Relaxed crystal structures

OsRh36Sn23 (R3), relaxed in r2SCAN:
{"group": "R3", "cell": {"a": 15.079, "c": 16.217}, "sites": [["Os", "3a", 0, 0, 0], ["Rh", "3a", 0, 0, 0.1581], ["Rh", "3a", 0, 0, 0.5026], ["Rh", "3a", 0, 0, 0.8338], ["Rh", "9b", 0, 0.1662, 0.2751], ["Rh", "9b", 0.0001, 0.1673, 0.6089], ["Rh", "9b", 0.0004, 0.6663, 0.6089], ["Rh", "9b", 0.0001, 0.8336, 0.7146], ["Rh", "9b", 0.0002, 0.8401, 0.0478], ["Rh", "9b", 0.0007, 0.3338, 0.7142], ["Rh", "9b", 0.001, 0.501, 0.8363], ["Rh", "9b", 0.1652, 0.0002, 0.9451], ["Rh", "9b", 0.1667, 0.1665, 0.3813], ["Rh", "9b", 0.1668, 0.3338, 0.8371], ["Rh", "9b", 0.1669, 0.833, 0.5037], ["Sn", "3a", 0, 0, 0.3417], ["Sn", "3a", 0, 0, 0.6735], ["Sn", "9b", 0, 0.5001, 0.0095], ["Sn", "9b", 0.0004, 0.835, 0.8757], ["Sn", "9b", 0.0005, 0.3334, 0.2083], ["Sn", "9b", 0.0008, 0.5011, 0.6761], ["Sn", "9b", 0.1649, 0.1647, 0.2088], ["Sn", "9b", 0.1659, 0.8316, 0.6764], ["Sn", "9b", 0.1666, 0.6669, 0.2086]]}

FeRh36Sn23 (R3), relaxed in r2SCAN:
{"group": "R3", "cell": {"a": 15.064, "c": 16.185}, "sites": [["Fe", "3a", 0, 0, 0], ["Rh", "3a", 0, 0, 0.1575], ["Rh", "3a", 0, 0, 0.5018], ["Rh", "3a", 0, 0, 0.8341], ["Rh", "9b", 0.0002, 0.8332, 0.7151], ["Rh", "9b", 0.0003, 0.8419, 0.047], ["Rh", "9b", 0.0008, 0.1675, 0.6091], ["Rh", "9b", 0.001, 0.334, 0.7147], ["Rh", "9b", 0.0008, 0.4993, 0.8367], ["Rh", "9b", 0.0008, 0.6671, 0.9415], ["Rh", "9b", 0.1656, 0.0003, 0.9439], ["Rh", "9b", 0.1657, 0.8319, 0.5032], ["Rh", "9b", 0.1664, 0.8328, 0.8369], ["Rh", "9b", 0.1667, 0.1662, 0.3809], ["Rh", "9b", 0.1668, 0.4996, 0.9417], ["Sn", "3a", 0, 0, 0.3401], ["Sn", "3a", 0, 0, 0.6742], ["Sn", "9b", 0.0002, 0.4999, 0.0092], ["Sn", "9b", 0.0002, 0.8356, 0.2076], ["Sn", "9b", 0.0005, 0.8359, 0.8766], ["Sn", "9b", 0.0018, 0.3345, 0.5423], ["Sn", "9b", 0.002, 0.502, 0.6763], ["Sn", "9b", 0.1658, 0.8304, 0.6764], ["Sn", "9b", 0.167, 0.6674, 0.2086]]}

ZrRh36Sn23 (R3), relaxed in r2SCAN:
{"group": "R3", "cell": {"a": 15.093, "c": 16.257}, "sites": [["Zr", "3a", 0, 0, 0], ["Rh", "3a", 0, 0, 0.1612], ["Rh", "3a", 0, 0, 0.4961], ["Rh", "3a", 0, 0, 0.8251], ["Rh", "9b", 0.0001, 0.6676, 0.9348], ["Rh", "9b", 0.0001, 0.8327, 0.043], ["Rh", "9b", 0.0002, 0.8342, 0.7086], ["Rh", "9b", 0.0009, 0.1671, 0.2685], ["Rh", "9b", 0.001, 0.3338, 0.3741], ["Rh", "9b", 0.0006, 0.4999, 0.4965], ["Rh", "9b", 0.0006, 0.5016, 0.8292], ["Rh", "9b", 0.1649, 0.4978, 0.6029], ["Rh", "9b", 0.1669, 0.1665, 0.3746], ["Rh", "9b", 0.1666, 0.4995, 0.2684], ["Rh", "9b", 0.1671, 0.8326, 0.4965], ["Sn", "3a", 0, 0, 0.3362], ["Sn", "3a", 0, 0, 0.6658], ["Sn", "9b", 0.0004, 0.8358, 0.8701], ["Sn", "9b", 0.0007, 0.5005, 0.336], ["Sn", "9b", 0.0005, 0.8332, 0.5351], ["Sn", "9b", 0.0017, 0.3336, 0.2009], ["Sn", "9b", 0.1662, 0.3336, 0.0022], ["Sn", "9b", 0.1657, 0.832, 0.3358], ["Sn", "9b", 0.1668, 0.1658, 0.2028]]}

Rh36PtSn23 (R3), relaxed in r2SCAN:
{"group": "R3", "cell": {"a": 15.086, "c": 16.202}, "sites": [["Rh", "3a", 0, 0, 0], ["Rh", "3a", 0, 0, 0.3303], ["Rh", "3a", 0, 0, 0.6619], ["Rh", "9b", 0.0003, 0.3331, 0.2132], ["Rh", "9b", 0.0003, 0.4995, 0.335], ["Rh", "9b", 0, 0.5008, 0.002], ["Rh", "9b", 0.0002, 0.6674, 0.7737], ["Rh", "9b", 0, 0.8334, 0.2134], ["Rh", "9b", 0.0004, 0.8367, 0.5461], ["Rh", "9b", 0.0005, 0.1674, 0.1073], ["Rh", "9b", 0.1664, 0.1662, 0.8795], ["Rh", "9b", 0.1657, 0.4988, 0.1091], ["Rh", "9b", 0.1662, 0.4992, 0.4406], ["Rh", "9b", 0.1658, 0.8321, 0.0017], ["Pt", "3a", 0, 0, 0.4983], ["Sn", "3a", 0, 0, 0.1715], ["Sn", "3a", 0, 0, 0.8384], ["Sn", "9b", 0, 0.5001, 0.5077], ["Sn", "9b", 0.0003, 0.8351, 0.7065], ["Sn", "9b", 0.0002, 0.8363, 0.3754], ["Sn", "9b", 0.001, 0.3341, 0.0403], ["Sn", "9b", 0.0007, 0.5008, 0.1746], ["Sn", "9b", 0.1657, 0.8316, 0.1747], ["Sn", "9b", 0.1669, 0.1664, 0.0404]]}

YRh36Sn23 (R3), relaxed in r2SCAN:
{"group": "R3", "cell": {"a": 15.124, "c": 16.272}, "sites": [["Y", "3a", 0, 0, 0.007], ["Rh", "3a", 0, 0, 0.1732], ["Rh", "3a", 0, 0, 0.4975], ["Rh", "3a", 0, 0, 0.8249], ["Rh", "9b", -0.0001, 0.6668, 0.9344], ["Rh", "9b", 0.0001, 0.824, 0.0436], ["Rh", "9b", 0.0001, 0.8342, 0.7095], ["Rh", "9b", 0.0014, 0.1683, 0.2692], ["Rh", "9b", 0.0024, 0.3343, 0.3743], ["Rh", "9b", 0.0014, 0.5007, 0.4963], ["Rh", "9b", -0.0001, 0.5015, 0.829], ["Rh", "9b", 0.1615, 0.4944, 0.6009], ["Rh", "9b", 0.1672, 0.1668, 0.3748], ["Rh", "9b", 0.1672, 0.4997, 0.2684], ["Rh", "9b", 0.1669, 0.8323, 0.4963], ["Sn", "3a", 0, 0, 0.3386], ["Sn", "3a", 0, 0, 0.6666], ["Sn", "9b", 0.0003, 0.8364, 0.8715], ["Sn", "9b", 0.0024, 0.5004, 0.3356], ["Sn", "9b", 0.0009, 0.8333, 0.5353], ["Sn", "9b", 0.0023, 0.3336, 0.2005], ["Sn", "9b", 0.1655, 0.335, 0.0019], ["Sn", "9b", 0.1654, 0.8314, 0.3357], ["Sn", "9b", 0.168, 0.1668, 0.2028]]}

TiRh36Sn23 (R3), relaxed in r2SCAN:
{"group": "R3", "cell": {"a": 15.062, "c": 16.229}, "sites": [["Ti", "3a", 0, 0, -0.0041], ["Rh", "3a", 0, 0, 0.1511], ["Rh", "3a", 0, 0, 0.4957], ["Rh", "3a", 0, 0, 0.8262], ["Rh", "9b", 0.0006, 0.6678, 0.9348], ["Rh", "9b", 0.0002, 0.8409, 0.0413], ["Rh", "9b", 0.0003, 0.8337, 0.7084], ["Rh", "9b", 0.0002, 0.1663, 0.2682], ["Rh", "9b", -0.0002, 0.3337, 0.3742], ["Rh", "9b", 0, 0.4998, 0.4968], ["Rh", "9b", 0.0011, 0.5008, 0.8295], ["Rh", "9b", 0.1678, 0.5008, 0.604], ["Rh", "9b", 0.167, 0.1664, 0.3745], ["Rh", "9b", 0.166, 0.4996, 0.2687], ["Rh", "9b", 0.1666, 0.8322, 0.4965], ["Sn", "3a", 0, 0, 0.335], ["Sn", "3a", 0, 0, 0.6665], ["Sn", "9b", 0.0006, 0.836, 0.8697], ["Sn", "9b", -0.0013, 0.5007, 0.3363], ["Sn", "9b", -0.0001, 0.8329, 0.5352], ["Sn", "9b", 0.0004, 0.3338, 0.2015], ["Sn", "9b", 0.1665, 0.3319, 0.0027], ["Sn", "9b", 0.1663, 0.8329, 0.3358], ["Sn", "9b", 0.1651, 0.1646, 0.2019]]}

RuRh36Sn23 (R3), relaxed in r2SCAN:
{"group": "R3", "cell": {"a": 15.08, "c": 16.207}, "sites": [["Ru", "3a", 0, 0, 0], ["Rh", "3a", 0, 0, 0.1597], ["Rh", "3a", 0, 0, 0.5019], ["Rh", "3a", 0, 0, 0.8326], ["Rh", "9b", 0.0003, 0.1674, 0.6086], ["Rh", "9b", 0.0005, 0.3335, 0.7142], ["Rh", "9b", 0.0005, 0.6671, 0.9417], ["Rh", "9b", 0.0001, 0.8335, 0.7146], ["Rh", "9b", 0.0003, 0.8392, 0.0475], ["Rh", "9b", 0.0007, 0.5002, 0.8362], ["Rh", "9b", 0.1664, 0.0002, 0.9444], ["Rh", "9b", 0.1664, 0.8325, 0.5032], ["Rh", "9b", 0.1664, 0.8329, 0.8367], ["Rh", "9b", 0.1667, 0.0001, 0.2749], ["Rh", "9b", 0.1666, 0.1663, 0.3809], ["Sn", "3a", 0, 0, 0.3406], ["Sn", "3a", 0, 0, 0.673], ["Sn", "9b", 0.0004, 0.3335, 0.5415], ["Sn", "9b", 0, 0.5002, 0.0091], ["Sn", "9b", 0, 0.835, 0.2082], ["Sn", "9b", 0.0003, 0.8358, 0.8761], ["Sn", "9b", 0.0009, 0.5011, 0.6759], ["Sn", "9b", 0.1658, 0.8315, 0.6761], ["Sn", "9b", 0.1667, 0.667, 0.2083]]}

ScRh36Sn23 (R3), relaxed in r2SCAN:
{"group": "R3", "cell": {"a": 15.084, "c": 16.242}, "sites": [["Sc", "3a", 0, 0, 0], ["Rh", "3a", 0, 0, 0.162], ["Rh", "3a", 0, 0, 0.4962], ["Rh", "3a", 0, 0, 0.8253], ["Rh", "9b", 0.0004, 0.5007, 0.8301], ["Rh", "9b", 0.0003, 0.6664, 0.602], ["Rh", "9b", 0.0003, 0.8333, 0.0433], ["Rh", "9b", 0.0002, 0.834, 0.7098], ["Rh", "9b", 0.0006, 0.1674, 0.2693], ["Rh", "9b", 0.001, 0.334, 0.3751], ["Rh", "9b", 0.0008, 0.5005, 0.4972], ["Rh", "9b", 0.1645, 0.4973, 0.6032], ["Rh", "9b", 0.1665, 0.4998, 0.2692], ["Rh", "9b", 0.1664, 0.8319, 0.497], ["Rh", "9b", 0.1669, 0.1663, 0.3752], ["Sn", "3a", 0, 0, 0.3358], ["Sn", "3a", 0, 0, 0.6666], ["Sn", "9b", 0.0002, 0.4997, 0.6698], ["Sn", "9b", 0.0001, 0.5007, 0.3368], ["Sn", "9b", 0.0002, 0.8332, 0.5358], ["Sn", "9b", 0.0004, 0.8367, 0.8718], ["Sn", "9b", 0.0008, 0.3338, 0.2018], ["Sn", "9b", 0.1664, 0.1656, 0.2029], ["Sn", "9b", 0.1658, 0.8322, 0.3365]]}

Rh36IrSn23 (R3), relaxed in r2SCAN:
{"group": "R3", "cell": {"a": 15.08, "c": 16.212}, "sites": [["Rh", "3a", 0, 0, 0], ["Rh", "3a", 0, 0, 0.3275], ["Rh", "3a", 0, 0, 0.6578], ["Rh", "9b", 0.0002, 0.1664, 0.2153], ["Rh", "9b", 0.0001, 0.1666, 0.8847], ["Rh", "9b", 0.0003, 0.333, 0.1124], ["Rh", "9b", 0.0003, 0.5005, 0.6564], ["Rh", "9b", 0.0005, 0.5008, 0.9899], ["Rh", "9b", 0, 0.6663, 0.5512], ["Rh", "9b", 0.0002, 0.8336, 0.7788], ["Rh", "9b", 0.161, 0.1607, 0.1123], ["Rh", "9b", 0.1662, 0.4992, 0.2179], ["Rh", "9b", 0.1665, 0.1665, 0.4454], ["Rh", "9b", 0.167, 0.8329, 0.657], ["Ir", "3a", 0, 0, 0.1606], ["Sn", "3a", 0, 0, 0.487], ["Sn", "3a", 0, 0, 0.8191], ["Sn", "9b", 0.0001, 0.3332, 0.2851], ["Sn", "9b", 0, 0.5001, 0.1506], ["Sn", "9b", 0.0003, 0.8334, 0.6181], ["Sn", "9b", 0, 0.8351, 0.9515], ["Sn", "9b", 0.001, 0.5019, 0.817], ["Sn", "9b", 0.1646, 0.1643, 0.2839], ["Sn", "9b", 0.1664, 0.8321, 0.8173]]}

Rh36IrSn23 (R3), relaxed in PBEsol:
{"group": "R3", "cell": {"a": 15.01, "c": 16.133}, "sites": [["Rh", "3a", 0, 0, 0], ["Rh", "3a", 0, 0, 0.3275], ["Rh", "3a", 0, 0, 0.6572], ["Rh", "9b", 0.0002, 0.1669, 0.2133], ["Rh", "9b", 0.0002, 0.1668, 0.8833], ["Rh", "9b", 0.0004, 0.3328, 0.111], ["Rh", "9b", 0.0002, 0.5006, 0.655], ["Rh", "9b", 0.0001, 0.6663, 0.5499], ["Rh", "9b", 0.0001, 0.8338, 0.4435], ["Rh", "9b", 0, 0.8337, 0.7772], ["Rh", "9b", 0.0008, 0.5011, 0.9886], ["Rh", "9b", 0.1604, 0.16, 0.1106], ["Rh", "9b", 0.1661, 0.4991, 0.2165], ["Rh", "9b", 0.1671, 0.8328, 0.6557], ["Ir", "3a", 0, 0, 0.1617], ["Sn", "3a", 0, 0, 0.4868], ["Sn", "3a", 0, 0, 0.8187], ["Sn", "9b", 0.0001, 0.3332, 0.2836], ["Sn", "9b", 0.0001, 0.5001, 0.1495], ["Sn", "9b", 0.0003, 0.8334, 0.6164], ["Sn", "9b", 0.0001, 0.8354, 0.9498], ["Sn", "9b", 0.0009, 0.5023, 0.8157], ["Sn", "9b", 0.164, 0.1637, 0.2817], ["Sn", "9b", 0.166, 0.8319, 0.816]]}

MnRh36Sn23 (R3), relaxed in r2SCAN:
{"group": "R3", "cell": {"a": 15.072, "c": 16.189}, "sites": [["Mn", "3a", 0, 0, 0], ["Rh", "3a", 0, 0, 0.161], ["Rh", "3a", 0, 0, 0.5013], ["Rh", "3a", 0, 0, 0.8325], ["Rh", "9b", 0.0004, 0.4992, 0.8367], ["Rh", "9b", 0.0002, 0.5007, 0.5035], ["Rh", "9b", 0.0001, 0.8334, 0.7153], ["Rh", "9b", 0.0004, 0.8389, 0.0475], ["Rh", "9b", 0.0008, 0.1674, 0.6088], ["Rh", "9b", 0.0007, 0.3334, 0.7147], ["Rh", "9b", 0.0007, 0.6668, 0.9414], ["Rh", "9b", 0.1663, 0.4992, 0.9418], ["Rh", "9b", 0.1656, 0.8316, 0.503], ["Rh", "9b", 0.1666, 0.1661, 0.3808], ["Rh", "9b", 0.1666, 0.4995, 0.61], ["Sn", "3a", 0, 0, 0.3396], ["Sn", "3a", 0, 0, 0.6733], ["Sn", "9b", 0, 0.5001, 0.0091], ["Sn", "9b", 0.0002, 0.8353, 0.2077], ["Sn", "9b", 0.0004, 0.8365, 0.8773], ["Sn", "9b", 0.0017, 0.3345, 0.542], ["Sn", "9b", 0.0015, 0.5015, 0.6762], ["Sn", "9b", 0.1657, 0.8309, 0.6764], ["Sn", "9b", 0.1669, 0.6672, 0.2085]]}

OsRh36Sn23 (R3), no spin, relaxed in r2SCAN:
{"group": "R3", "cell": {"a": 15.075, "c": 16.226}, "sites": [["Os", "3a", 0, 0, -0.0002], ["Rh", "3a", 0, 0, 0.1571], ["Rh", "3a", 0, 0, 0.5029], ["Rh", "3a", 0, 0, 0.8334], ["Rh", "9b", 0, 0.1658, 0.2751], ["Rh", "9b", 0, 0.1674, 0.6089], ["Rh", "9b", 0.0007, 0.6665, 0.6093], ["Rh", "9b", 0.0001, 0.8337, 0.7144], ["Rh", "9b", 0, 0.8415, 0.0478], ["Rh", "9b", 0.0009, 0.3344, 0.714], ["Rh", "9b", 0.0012, 0.5015, 0.8363], ["Rh", "9b", 0.1648, -0.0001, 0.9456], ["Rh", "9b", 0.1666, 0.1666, 0.3814], ["Rh", "9b", 0.1669, 0.3338, 0.8371], ["Rh", "9b", 0.1674, 0.8333, 0.5038], ["Sn", "3a", 0, 0, 0.3422], ["Sn", "3a", 0, 0, 0.6733], ["Sn", "9b", -0.0001, 0.4999, 0.0096], ["Sn", "9b", 0.0003, 0.835, 0.8754], ["Sn", "9b", 0.0006, 0.3331, 0.2081], ["Sn", "9b", 0.0009, 0.5016, 0.6762], ["Sn", "9b", 0.165, 0.1647, 0.2092], ["Sn", "9b", 0.1659, 0.8316, 0.6764], ["Sn", "9b", 0.1664, 0.6666, 0.2087]]}

RuRh36Sn23 (R3), no spin, relaxed in r2SCAN:
{"group": "R3", "cell": {"a": 15.07, "c": 16.218}, "sites": [["Ru", "3a", 0, 0, -0.0039], ["Rh", "3a", 0, 0, 0.1576], ["Rh", "3a", 0, 0, 0.5016], ["Rh", "3a", 0, 0, 0.8307], ["Rh", "9b", 0.0003, 0.1676, 0.6084], ["Rh", "9b", 0.0008, 0.3339, 0.7137], ["Rh", "9b", 0.0004, 0.6674, 0.9419], ["Rh", "9b", 0.0001, 0.8338, 0.7146], ["Rh", "9b", 0.0002, 0.8415, 0.0475], ["Rh", "9b", 0.0011, 0.501, 0.8361], ["Rh", "9b", 0.1669, 0.0001, 0.9449], ["Rh", "9b", 0.1667, 0.8324, 0.5033], ["Rh", "9b", 0.1663, 0.8328, 0.8369], ["Rh", "9b", 0.1666, 0.0001, 0.275], ["Rh", "9b", 0.1665, 0.1664, 0.3809], ["Sn", "3a", 0, 0, 0.3404], ["Sn", "3a", 0, 0, 0.6716], ["Sn", "9b", -0.0001, 0.3332, 0.5409], ["Sn", "9b", -0.0002, 0.5001, 0.0092], ["Sn", "9b", -0.0002, 0.8354, 0.2084], ["Sn", "9b", 0.0003, 0.8366, 0.8764], ["Sn", "9b", 0.0012, 0.5018, 0.6761], ["Sn", "9b", 0.1654, 0.8309, 0.6763], ["Sn", "9b", 0.1665, 0.6668, 0.2082]]}

MnRh36Sn23 (R3), no spin, relaxed in r2SCAN:
{"group": "R3", "cell": {"a": 15.049, "c": 16.202}, "sites": [["Mn", "3a", 0, 0, -0.002], ["Rh", "3a", 0, 0, 0.1549], ["Rh", "3a", 0, 0, 0.5022], ["Rh", "3a", 0, 0, 0.8346], ["Rh", "9b", 0.0012, 0.5003, 0.8363], ["Rh", "9b", -0.0007, 0.4998, 0.5034], ["Rh", "9b", 0.0005, 0.8333, 0.7144], ["Rh", "9b", 0.0002, 0.8478, 0.0461], ["Rh", "9b", 0.0006, 0.1677, 0.609], ["Rh", "9b", 0.0015, 0.3347, 0.7142], ["Rh", "9b", 0.0007, 0.6677, 0.9417], ["Rh", "9b", 0.1672, 0.5001, 0.9417], ["Rh", "9b", 0.1664, 0.8324, 0.5033], ["Rh", "9b", 0.1671, 0.1664, 0.381], ["Rh", "9b", 0.1692, 0.5024, 0.6114], ["Sn", "3a", 0, 0, 0.3409], ["Sn", "3a", 0, 0, 0.6741], ["Sn", "9b", 0.0002, 0.4999, 0.0093], ["Sn", "9b", 0.0001, 0.8359, 0.2078], ["Sn", "9b", 0.0005, 0.8357, 0.8756], ["Sn", "9b", 0.0008, 0.3338, 0.5419], ["Sn", "9b", 0.0028, 0.503, 0.6762], ["Sn", "9b", 0.166, 0.8296, 0.6764], ["Sn", "9b", 0.1668, 0.6672, 0.2085]]}
